Relaxed structures: P6/mmm TiB2(0001) on P63mc AlN(11-20)

10 cells of TiB2(0001) on 3 of AlN(11-20), with [1-100] along [1-100]; the film is strained by +2.5% and −1.4% in the plane and +0.1% along its normal. The learned potential PET-MAD placed the film on the substrate, for up to three pairs of terminations. DFT then relaxed up to 6 Å on each side of the interface, with the rest of the substrate held and the rest of the film rigid, and the same atoms of each slab alone.

The interface (72 Al, 80 B, 72 N and 40 Ti atoms), relaxed in r2SCAN+rVV10:
264
Lattice="0 5.3721 0 -14.9154 0 0 0 0 43.2" pbc="T T F"
N -11.808 0.896 6.568
N -6.837 0.896 6.568
N -1.865 0.896 6.568
N -14.293 4.478 6.569
N -9.321 4.478 6.569
N -4.349 4.478 6.569
Al -10.046 0.734 6.739
Al -5.074 0.734 6.739
Al -0.102 0.734 6.739
Al -12.53 4.64 6.736
Al -7.559 4.64 6.736
Al -2.587 4.64 6.736
N -14.324 1.79 8.089
Al -12.428 1.804 8.051
N -9.353 1.79 8.089
Al -7.456 1.804 8.051
N -4.381 1.79 8.089
Al -2.484 1.804 8.051
N -11.838 3.582 8.087
Al -9.943 3.568 8.05
N -6.867 3.582 8.087
Al -4.971 3.568 8.05
N -1.895 3.582 8.087
Al 0.001 3.568 8.05
N -11.853 0.905 9.644
N -6.881 0.905 9.644
N -1.909 0.905 9.644
N -14.338 4.468 9.643
N -9.366 4.468 9.643
N -4.395 4.468 9.643
Al -9.953 0.891 9.663
Al -4.981 0.891 9.663
Al -0.009 0.891 9.663
Al -12.438 4.482 9.662
Al -7.466 4.482 9.662
Al -2.494 4.482 9.662
N -14.333 1.79 11.196
Al -12.438 1.794 11.198
N -9.361 1.79 11.196
Al -7.466 1.794 11.198
N -4.39 1.79 11.196
Al -2.494 1.794 11.198
N -11.848 3.582 11.196
Al -9.952 3.579 11.198
N -6.876 3.582 11.196
Al -4.98 3.579 11.198
N -1.904 3.582 11.196
Al -0.009 3.579 11.198
N -11.849 0.895 12.745
Al -9.952 0.895 12.745
N -6.878 0.895 12.745
Al -4.98 0.895 12.745
N -1.906 0.895 12.745
Al -0.008 0.895 12.745
N -14.335 4.477 12.745
Al -12.438 4.477 12.745
N -9.364 4.477 12.745
Al -7.466 4.477 12.745
N -4.392 4.477 12.745
Al -2.494 4.477 12.745
N -14.335 1.791 14.296
Al -12.438 1.791 14.296
N -9.364 1.791 14.296
Al -7.466 1.791 14.296
N -4.392 1.791 14.296
Al -2.494 1.791 14.296
N -11.849 3.581 14.296
Al -9.952 3.581 14.296
N -6.878 3.581 14.296
Al -4.98 3.581 14.296
N -1.906 3.581 14.296
Al -0.008 3.581 14.296
N -11.849 0.895 15.846
Al -9.952 0.895 15.846
N -6.878 0.895 15.846
Al -4.98 0.895 15.846
N -1.906 0.895 15.846
Al -0.008 0.895 15.846
N -14.335 4.477 15.846
Al -12.438 4.477 15.846
N -9.364 4.477 15.846
Al -7.466 4.477 15.846
N -4.392 4.477 15.846
Al -2.494 4.477 15.846
N -14.335 1.791 17.397
Al -12.438 1.791 17.397
N -9.364 1.791 17.397
Al -7.466 1.791 17.397
N -4.392 1.791 17.397
Al -2.494 1.791 17.397
N -11.849 3.581 17.397
Al -9.952 3.581 17.397
N -6.878 3.581 17.397
Al -4.98 3.581 17.397
N -1.906 3.581 17.397
Al -0.008 3.581 17.397
N -11.853 0.893 18.948
Al -9.955 0.89 18.947
N -6.868 0.873 18.923
N -9.364 4.475 18.933
Al -7.464 4.463 18.936
N -4.377 4.469 18.945
Al -4.968 0.887 18.958
N -1.902 0.9 18.953
Al -0.006 0.902 18.968
N -14.338 4.478 18.954
Al -12.442 4.472 18.966
Al -2.482 4.475 18.967
N -6.86 3.528 20.45
N -14.341 1.798 20.541
Al -12.451 1.786 20.493
N -9.357 1.785 20.501
Al -7.458 1.751 20.463
N -4.377 1.773 20.53
Al -2.478 1.789 20.511
N -11.853 3.574 20.535
Al -9.966 3.563 20.455
Al -4.965 3.563 20.482
N -1.9 3.59 20.543
Al -0.001 3.595 20.514
N -9.348 4.495 21.945
N -6.86 0.776 21.954
N -11.833 0.872 22.009
Al -7.468 4.383 21.994
N -14.288 4.509 22.042
N -4.393 4.463 22.038
Al -9.958 0.895 22.06
Al -4.975 0.88 22.103
N -1.883 0.888 22.056
Al -2.493 4.468 22.134
Al -14.893 0.93 22.153
Al -12.393 4.453 22.151
Al -7.519 1.564 23.482
N -7.003 3.367 23.486
Al -9.781 3.647 23.496
Al -5.143 3.571 23.503
Al -12.323 1.732 23.566
Al -2.515 1.799 23.561
Al -14.877 3.651 23.563
N -9.416 1.719 23.673
N -14.275 1.837 23.738
N -4.428 1.778 23.707
N -1.889 3.586 23.695
N -11.745 3.591 23.77
Ti -8.713 0.198 25.602
Ti -5.675 0.211 25.61
Ti -14.62 0.252 25.601
Ti -13.185 2.855 25.633
Ti -7.158 2.981 25.592
Ti -11.657 5.349 25.61
Ti -2.694 0.046 25.654
Ti -10.24 2.712 25.665
Ti -4.174 2.757 25.7
Ti -1.241 2.809 25.668
B -13.154 1.014 27.167
B -10.18 0.999 27.172
B -4.201 1.014 27.188
B -1.215 1.013 27.183
B -7.189 1.051 27.17
B -14.644 1.921 27.196
B -11.677 1.896 27.191
B -8.674 1.936 27.154
B -5.704 1.943 27.169
B -2.702 1.9 27.203
B -14.644 3.71 27.196
B -11.672 3.687 27.203
B -8.684 3.72 27.156
B -5.693 3.736 27.175
B -2.706 3.698 27.204
B -13.164 4.603 27.168
B -10.175 4.585 27.169
B -7.19 4.645 27.151
B -4.203 4.605 27.181
B -1.206 4.604 27.171
Ti -14.642 0.125 28.791
Ti -11.662 0.121 28.791
Ti -8.678 0.132 28.782
Ti -5.699 0.135 28.783
Ti -2.71 0.123 28.792
Ti -13.156 2.807 28.791
Ti -10.172 2.81 28.782
Ti -7.192 2.824 28.784
Ti -4.204 2.814 28.796
Ti -1.216 2.809 28.796
B -13.154 1.021 30.393
B -10.17 1.021 30.393
B -7.187 1.021 30.393
B -4.204 1.021 30.393
B -1.221 1.021 30.393
B -14.645 1.919 30.393
B -11.662 1.919 30.393
B -8.679 1.919 30.393
B -5.696 1.919 30.393
B -2.713 1.919 30.393
B -14.645 3.707 30.393
B -11.662 3.707 30.393
B -8.679 3.707 30.393
B -5.696 3.707 30.393
B -2.713 3.707 30.393
B -13.154 4.605 30.393
B -10.17 4.605 30.393
B -7.187 4.605 30.393
B -4.204 4.605 30.393
B -1.221 4.605 30.393
Ti -14.645 0.127 32.003
Ti -11.662 0.127 32.003
Ti -8.679 0.127 32.003
Ti -5.696 0.127 32.003
Ti -2.713 0.127 32.003
Ti -13.153 2.813 32.003
Ti -10.17 2.813 32.003
Ti -7.187 2.813 32.003
Ti -4.204 2.813 32.003
Ti -1.221 2.813 32.003
B -13.154 1.021 33.604
B -10.171 1.021 33.604
B -7.188 1.021 33.604
B -4.205 1.021 33.604
B -1.222 1.021 33.604
B -14.645 1.918 33.603
B -11.662 1.918 33.603
B -8.679 1.918 33.603
B -5.696 1.918 33.603
B -2.713 1.918 33.603
B -14.646 3.707 33.604
B -11.663 3.707 33.604
B -8.679 3.707 33.604
B -5.696 3.707 33.604
B -2.713 3.707 33.604
B -13.154 4.604 33.603
B -10.171 4.604 33.603
B -7.188 4.604 33.603
B -4.205 4.604 33.603
B -1.222 4.604 33.603
Ti -14.647 0.125 35.239
Ti -11.664 0.125 35.239
Ti -8.681 0.125 35.239
Ti -5.698 0.125 35.239
Ti -2.714 0.125 35.239
Ti -13.155 2.811 35.239
Ti -10.172 2.811 35.239
Ti -7.189 2.811 35.239
Ti -4.206 2.811 35.239
Ti -1.223 2.811 35.239
B -13.157 1.022 36.728
B -10.174 1.022 36.728
B -7.191 1.022 36.728
B -4.208 1.022 36.728
B -1.225 1.022 36.728
B -14.647 1.914 36.728
B -11.664 1.914 36.728
B -8.681 1.914 36.728
B -5.697 1.914 36.728
B -2.714 1.914 36.728
B -14.649 3.708 36.728
B -11.665 3.708 36.728
B -8.682 3.708 36.728
B -5.699 3.708 36.728
B -2.716 3.708 36.728
B -13.155 4.6 36.728
B -10.172 4.6 36.728
B -7.189 4.6 36.728
B -4.206 4.6 36.728
B -1.223 4.6 36.728

The strained slab of P6/mmm TiB2(0001) alone (80 B and 40 Ti atoms), relaxed in r2SCAN+rVV10:
120
Lattice="0 5.3721 0 -14.9154 0 0 0 0 25.6" pbc="T T F"
Ti -13.123 2.677 7.28
Ti -10.14 2.677 7.28
Ti -7.156 2.677 7.28
Ti -4.173 2.677 7.28
Ti -1.19 2.677 7.28
Ti -14.614 5.362 7.28
Ti -11.631 5.362 7.28
Ti -8.648 5.362 7.28
Ti -5.665 5.362 7.28
Ti -2.682 5.362 7.28
B -13.123 0.884 8.805
B -10.14 0.884 8.805
B -7.156 0.884 8.805
B -4.173 0.884 8.805
B -1.19 0.884 8.805
B -14.614 1.783 8.805
B -11.631 1.783 8.805
B -8.648 1.783 8.805
B -5.665 1.783 8.805
B -2.682 1.783 8.805
B -14.614 3.57 8.805
B -11.631 3.57 8.805
B -8.648 3.57 8.805
B -5.665 3.57 8.805
B -2.682 3.57 8.805
B -13.123 4.469 8.805
B -10.14 4.469 8.805
B -7.156 4.469 8.805
B -4.173 4.469 8.805
B -1.19 4.469 8.805
Ti -13.123 2.677 10.422
Ti -10.139 2.677 10.422
Ti -7.156 2.676 10.422
Ti -4.173 2.676 10.422
Ti -1.19 2.676 10.422
Ti -14.614 5.363 10.422
Ti -11.631 5.363 10.422
Ti -8.648 5.363 10.422
Ti -5.665 5.363 10.422
Ti -2.682 5.363 10.422
B -13.123 0.884 12.025
B -10.139 0.884 12.025
B -7.156 0.884 12.025
B -4.173 0.884 12.025
B -1.19 0.884 12.025
B -14.614 1.783 12.025
B -11.631 1.783 12.025
B -8.648 1.783 12.025
B -5.665 1.783 12.025
B -2.682 1.783 12.025
B -14.614 3.57 12.025
B -11.631 3.57 12.025
B -8.648 3.57 12.025
B -5.665 3.57 12.025
B -2.682 3.57 12.025
B -13.123 4.469 12.025
B -10.139 4.469 12.025
B -7.156 4.469 12.025
B -4.173 4.469 12.025
B -1.19 4.469 12.025
Ti -13.122 2.676 13.636
Ti -10.139 2.676 13.636
Ti -7.156 2.676 13.636
Ti -4.173 2.676 13.636
Ti -1.19 2.676 13.636
Ti -14.614 5.362 13.636
Ti -11.631 5.362 13.636
Ti -8.648 5.362 13.636
Ti -5.665 5.362 13.636
Ti -2.682 5.362 13.636
B -13.123 0.884 15.237
B -10.14 0.884 15.237
B -7.157 0.884 15.237
B -4.174 0.884 15.237
B -1.191 0.884 15.237
B -14.614 1.781 15.236
B -11.631 1.781 15.236
B -8.648 1.781 15.236
B -5.665 1.781 15.236
B -2.682 1.781 15.236
B -14.615 3.57 15.237
B -11.632 3.57 15.237
B -8.648 3.57 15.237
B -5.665 3.57 15.237
B -2.682 3.57 15.237
B -13.123 4.467 15.236
B -10.14 4.467 15.236
B -7.157 4.467 15.236
B -4.174 4.467 15.236
B -1.191 4.467 15.236
Ti -13.124 2.675 16.872
Ti -10.141 2.675 16.872
Ti -7.158 2.675 16.872
Ti -4.175 2.675 16.872
Ti -1.192 2.675 16.872
Ti -14.616 5.361 16.872
Ti -11.633 5.361 16.872
Ti -8.649 5.361 16.872
Ti -5.667 5.361 16.872
Ti -2.683 5.361 16.872
B -13.126 0.886 18.36
B -10.143 0.886 18.36
B -7.16 0.886 18.36
B -4.177 0.886 18.36
B -1.194 0.886 18.36
B -14.616 1.778 18.36
B -11.633 1.778 18.36
B -8.649 1.778 18.36
B -5.666 1.778 18.36
B -2.683 1.778 18.36
B -14.618 3.572 18.36
B -11.634 3.572 18.36
B -8.651 3.572 18.36
B -5.668 3.572 18.36
B -2.685 3.572 18.36
B -13.124 4.464 18.36
B -10.141 4.464 18.36
B -7.158 4.464 18.36
B -4.175 4.464 18.36
B -1.192 4.464 18.36

The interface (72 Al, 80 B, 72 N and 40 Ti atoms), relaxed in r2SCAN+rVV10:
264
Lattice="0 5.3721 0 -14.9154 0 0 0 0 43.2" pbc="T T F"
N -11.808 0.896 6.612
N -6.837 0.896 6.612
N -1.865 0.896 6.612
N -14.293 4.478 6.613
N -9.321 4.478 6.613
N -4.349 4.478 6.613
Al -10.046 0.734 6.783
Al -5.074 0.734 6.783
Al -0.102 0.734 6.783
Al -12.53 4.64 6.78
Al -7.559 4.64 6.78
Al -2.587 4.64 6.78
N -14.324 1.79 8.133
Al -12.428 1.804 8.095
N -9.353 1.79 8.133
Al -7.456 1.804 8.095
N -4.381 1.79 8.133
Al -2.484 1.804 8.095
N -11.838 3.582 8.131
Al -9.943 3.568 8.094
N -6.867 3.582 8.131
Al -4.971 3.568 8.094
N -1.895 3.582 8.131
Al 0.001 3.568 8.094
N -11.853 0.905 9.688
Al -9.953 0.891 9.707
N -6.881 0.905 9.688
Al -4.981 0.891 9.707
N -1.909 0.905 9.688
Al -0.009 0.891 9.707
N -14.338 4.468 9.688
Al -12.438 4.482 9.706
N -9.366 4.468 9.688
Al -7.466 4.482 9.706
N -4.395 4.468 9.688
Al -2.494 4.482 9.706
N -14.333 1.79 11.241
Al -12.438 1.794 11.243
N -9.361 1.79 11.241
Al -7.466 1.794 11.243
N -4.39 1.79 11.241
Al -2.494 1.794 11.243
N -11.848 3.582 11.24
Al -9.952 3.579 11.242
N -6.876 3.582 11.24
Al -4.98 3.579 11.242
N -1.904 3.582 11.24
Al -0.009 3.579 11.242
N -11.849 0.895 12.789
Al -9.952 0.895 12.789
N -6.878 0.895 12.789
Al -4.98 0.895 12.789
N -1.906 0.895 12.789
Al -0.008 0.895 12.789
N -14.335 4.477 12.789
Al -12.438 4.477 12.789
N -9.364 4.477 12.789
Al -7.466 4.477 12.789
N -4.392 4.477 12.789
Al -2.494 4.477 12.789
N -14.335 1.791 14.34
Al -12.438 1.791 14.34
N -9.364 1.791 14.34
Al -7.466 1.791 14.34
N -4.392 1.791 14.34
Al -2.494 1.791 14.34
N -11.849 3.581 14.34
Al -9.952 3.581 14.34
N -6.878 3.581 14.34
Al -4.98 3.581 14.34
N -1.906 3.581 14.34
Al -0.008 3.581 14.34
N -11.849 0.895 15.89
Al -9.952 0.895 15.89
N -6.878 0.895 15.89
Al -4.98 0.895 15.89
N -1.906 0.895 15.89
Al -0.008 0.895 15.89
N -14.335 4.477 15.89
Al -12.438 4.477 15.89
N -9.364 4.477 15.89
Al -7.466 4.477 15.89
N -4.392 4.477 15.89
Al -2.494 4.477 15.89
N -14.335 1.791 17.441
Al -12.438 1.791 17.441
N -9.364 1.791 17.441
Al -7.466 1.791 17.441
N -4.392 1.791 17.441
Al -2.494 1.791 17.441
N -11.849 3.581 17.441
Al -9.952 3.581 17.441
N -6.878 3.581 17.441
Al -4.98 3.581 17.441
N -1.906 3.581 17.441
Al -0.008 3.581 17.441
N -11.861 0.901 18.997
Al -9.964 0.883 18.978
N -6.868 0.882 18.971
Al -4.968 0.894 18.994
N -1.906 0.903 19.002
Al -0.011 0.908 19.014
N -14.346 4.48 19.005
Al -12.453 4.48 19.007
N -9.367 4.471 18.975
Al -7.466 4.473 18.977
N -4.381 4.476 18.991
Al -2.482 4.477 19.012
Al -12.463 1.806 20.549
N -9.36 1.772 20.515
Al -7.471 1.779 20.502
N -4.379 1.792 20.546
Al -9.979 3.544 20.493
N -6.863 3.553 20.504
Al -4.969 3.579 20.536
N -14.356 1.802 20.581
Al -2.478 1.794 20.568
N -11.866 3.595 20.579
N -1.911 3.599 20.589
Al -0.004 3.606 20.584
Al -9.941 0.827 22.043
N -6.884 0.836 22.011
N -9.365 4.435 21.987
Al -7.507 4.457 22.005
N -11.801 0.931 22.066
Al -5.014 0.901 22.084
N -1.91 0.884 22.133
N -14.282 4.523 22.126
N -4.435 4.501 22.101
Al -14.911 0.919 22.19
Al -12.389 4.538 22.166
Al -2.532 4.484 22.166
N -7.115 3.505 23.549
N -9.329 1.622 23.585
Al -7.434 1.671 23.563
Al -2.614 1.794 23.61
N -14.142 1.914 23.58
Al -12.284 1.88 23.596
N -4.513 1.898 23.569
Al -9.683 3.509 23.556
N -1.871 3.508 23.604
Al -5.173 3.639 23.587
Al -0.003 3.604 23.619
N -11.659 3.703 23.753
B -9.367 1.028 25.135
B -7.754 3.638 25.148
B -13.921 1.8 25.221
B -4.834 1.782 25.186
B -1.921 3.658 25.23
B -12.372 4.47 25.207
B -10.884 3.597 25.372
B -9.332 4.508 25.4
B -12.325 0.895 25.465
B -6.381 0.931 25.461
B -6.294 4.576 25.547
B -3.333 0.88 25.585
B -0.462 0.881 25.563
B -1.896 1.742 25.613
B -10.901 1.803 25.589
B -13.86 3.665 25.579
B -4.851 3.699 25.622
B -0.386 4.547 25.572
B -3.411 4.551 25.556
B -7.814 1.822 25.67
Ti -10.835 0.013 26.94
Ti -7.882 0.017 26.962
Ti -13.83 0.067 27.03
Ti -12.379 2.723 27.012
Ti -9.351 2.708 26.968
Ti -6.342 2.74 27.011
Ti -3.379 2.723 27.008
Ti -0.412 2.718 27.003
Ti -4.868 0.092 27.074
Ti -1.897 5.357 27.094
B -12.333 0.928 28.623
B -9.355 0.926 28.587
B -6.379 0.936 28.63
B -0.406 0.927 28.644
B -13.83 1.826 28.617
B -10.85 1.823 28.604
B -7.862 1.829 28.623
B -4.879 1.836 28.628
B -1.897 1.825 28.642
B -13.83 3.614 28.633
B -10.843 3.613 28.596
B -7.87 3.618 28.599
B -4.881 3.622 28.638
B -1.896 3.609 28.632
B -12.335 4.515 28.605
B -9.358 4.514 28.624
B -6.375 4.521 28.626
B -3.391 4.513 28.647
B -0.398 4.509 28.642
B -3.387 0.932 28.651
Ti -13.83 0.036 30.224
Ti -10.847 0.036 30.224
Ti -7.864 0.036 30.224
Ti -4.88 0.036 30.224
Ti -1.897 0.036 30.224
Ti -12.338 2.722 30.224
Ti -9.355 2.722 30.224
Ti -6.372 2.722 30.224
Ti -3.389 2.722 30.224
Ti -0.406 2.722 30.224
B -12.338 0.93 31.834
B -9.355 0.93 31.834
B -6.372 0.93 31.834
B -3.389 0.93 31.834
B -0.406 0.93 31.834
B -13.83 1.828 31.834
B -10.847 1.828 31.834
B -7.864 1.828 31.834
B -4.881 1.828 31.834
B -1.897 1.828 31.834
B -13.83 3.616 31.834
B -10.847 3.616 31.834
B -7.864 3.616 31.834
B -4.881 3.616 31.834
B -1.897 3.616 31.834
B -12.338 4.514 31.834
B -9.355 4.514 31.834
B -6.372 4.514 31.834
B -3.389 4.514 31.834
B -0.406 4.514 31.834
Ti -13.831 0.036 33.427
Ti -10.848 0.036 33.427
Ti -7.864 0.036 33.427
Ti -4.881 0.036 33.427
Ti -1.898 0.036 33.427
Ti -12.339 2.722 33.427
Ti -9.356 2.722 33.427
Ti -6.373 2.722 33.427
Ti -3.39 2.722 33.427
Ti -0.407 2.722 33.427
B -12.341 0.929 35.054
B -9.358 0.929 35.054
B -6.374 0.929 35.054
B -3.391 0.929 35.054
B -0.408 0.929 35.054
B -13.832 1.829 35.054
B -10.849 1.829 35.054
B -7.866 1.829 35.054
B -4.883 1.829 35.054
B -1.9 1.829 35.054
B -13.832 3.615 35.054
B -10.849 3.615 35.054
B -7.866 3.615 35.054
B -4.883 3.615 35.054
B -1.9 3.615 35.054
B -12.34 4.515 35.054
B -9.357 4.515 35.054
B -6.374 4.515 35.054
B -3.391 4.515 35.054
B -0.408 4.515 35.054
Ti -13.833 0.036 36.619
Ti -10.85 0.036 36.619
Ti -7.866 0.036 36.619
Ti -4.883 0.036 36.619
Ti -1.9 0.036 36.619
Ti -12.341 2.722 36.619
Ti -9.358 2.722 36.619
Ti -6.375 2.722 36.619
Ti -3.392 2.722 36.619
Ti -0.409 2.722 36.619

The strained slab of P6/mmm TiB2(0001) alone (80 B and 40 Ti atoms), relaxed in r2SCAN+rVV10:
120
Lattice="0 5.3721 0 -14.9154 0 0 0 0 25.6" pbc="T T F"
B -12.349 0.929 7.221
B -9.366 0.929 7.221
B -6.383 0.929 7.221
B -3.4 0.929 7.221
B -0.417 0.929 7.221
B -13.84 1.814 7.221
B -10.857 1.814 7.221
B -7.874 1.814 7.221
B -4.891 1.814 7.221
B -1.908 1.814 7.221
B -13.841 3.615 7.221
B -10.857 3.615 7.221
B -7.875 3.615 7.221
B -4.891 3.615 7.221
B -1.908 3.615 7.221
B -12.348 4.5 7.221
B -9.365 4.5 7.221
B -6.382 4.5 7.221
B -3.399 4.5 7.221
B -0.416 4.5 7.221
Ti -13.84 0.029 8.712
Ti -10.857 0.029 8.712
Ti -7.874 0.029 8.712
Ti -4.891 0.029 8.712
Ti -1.908 0.029 8.712
Ti -12.349 2.715 8.712
Ti -9.366 2.715 8.712
Ti -6.383 2.715 8.712
Ti -3.4 2.715 8.712
Ti -0.416 2.715 8.712
B -12.349 0.92 10.358
B -9.366 0.92 10.358
B -6.382 0.92 10.358
B -3.399 0.92 10.358
B -0.416 0.92 10.358
B -13.84 1.823 10.358
B -10.857 1.823 10.358
B -7.874 1.823 10.358
B -4.891 1.823 10.358
B -1.908 1.823 10.358
B -13.84 3.607 10.358
B -10.857 3.607 10.358
B -7.874 3.607 10.358
B -4.891 3.607 10.358
B -1.908 3.607 10.358
B -12.349 4.509 10.358
B -9.366 4.509 10.358
B -6.383 4.509 10.358
B -3.399 4.509 10.358
B -0.416 4.509 10.358
Ti -13.84 0.029 11.965
Ti -10.857 0.029 11.965
Ti -7.874 0.029 11.965
Ti -4.891 0.029 11.965
Ti -1.908 0.029 11.965
Ti -12.349 2.715 11.965
Ti -9.365 2.715 11.965
Ti -6.382 2.715 11.965
Ti -3.399 2.715 11.965
Ti -0.416 2.715 11.965
B -12.349 0.923 13.576
B -9.366 0.923 13.576
B -6.382 0.923 13.576
B -3.399 0.923 13.576
B -0.416 0.923 13.576
B -13.84 1.821 13.576
B -10.857 1.821 13.576
B -7.874 1.821 13.576
B -4.891 1.821 13.576
B -1.908 1.821 13.576
B -13.84 3.609 13.576
B -10.857 3.609 13.576
B -7.874 3.609 13.576
B -4.891 3.609 13.576
B -1.908 3.609 13.576
B -12.349 4.507 13.576
B -9.366 4.507 13.576
B -6.382 4.507 13.576
B -3.399 4.507 13.576
B -0.416 4.507 13.576
Ti -13.841 0.029 15.168
Ti -10.858 0.029 15.168
Ti -7.875 0.029 15.168
Ti -4.892 0.029 15.168
Ti -1.909 0.029 15.168
Ti -12.35 2.715 15.168
Ti -9.366 2.715 15.168
Ti -6.383 2.715 15.168
Ti -3.4 2.715 15.168
Ti -0.417 2.715 15.168
B -12.351 0.921 16.795
B -9.368 0.921 16.795
B -6.385 0.921 16.795
B -3.402 0.921 16.795
B -0.419 0.921 16.795
B -13.842 1.821 16.795
B -10.859 1.821 16.795
B -7.876 1.821 16.795
B -4.893 1.821 16.795
B -1.91 1.821 16.795
B -13.843 3.607 16.795
B -10.859 3.607 16.795
B -7.876 3.607 16.795
B -4.893 3.607 16.795
B -1.91 3.607 16.795
B -12.351 4.507 16.795
B -9.368 4.507 16.795
B -6.385 4.507 16.795
B -3.402 4.507 16.795
B -0.419 4.507 16.795
Ti -13.843 0.028 18.36
Ti -10.86 0.028 18.36
Ti -7.877 0.028 18.36
Ti -4.894 0.028 18.36
Ti -1.911 0.028 18.36
Ti -12.351 2.714 18.36
Ti -9.368 2.714 18.36
Ti -6.385 2.714 18.36
Ti -3.402 2.714 18.36
Ti -0.419 2.714 18.36
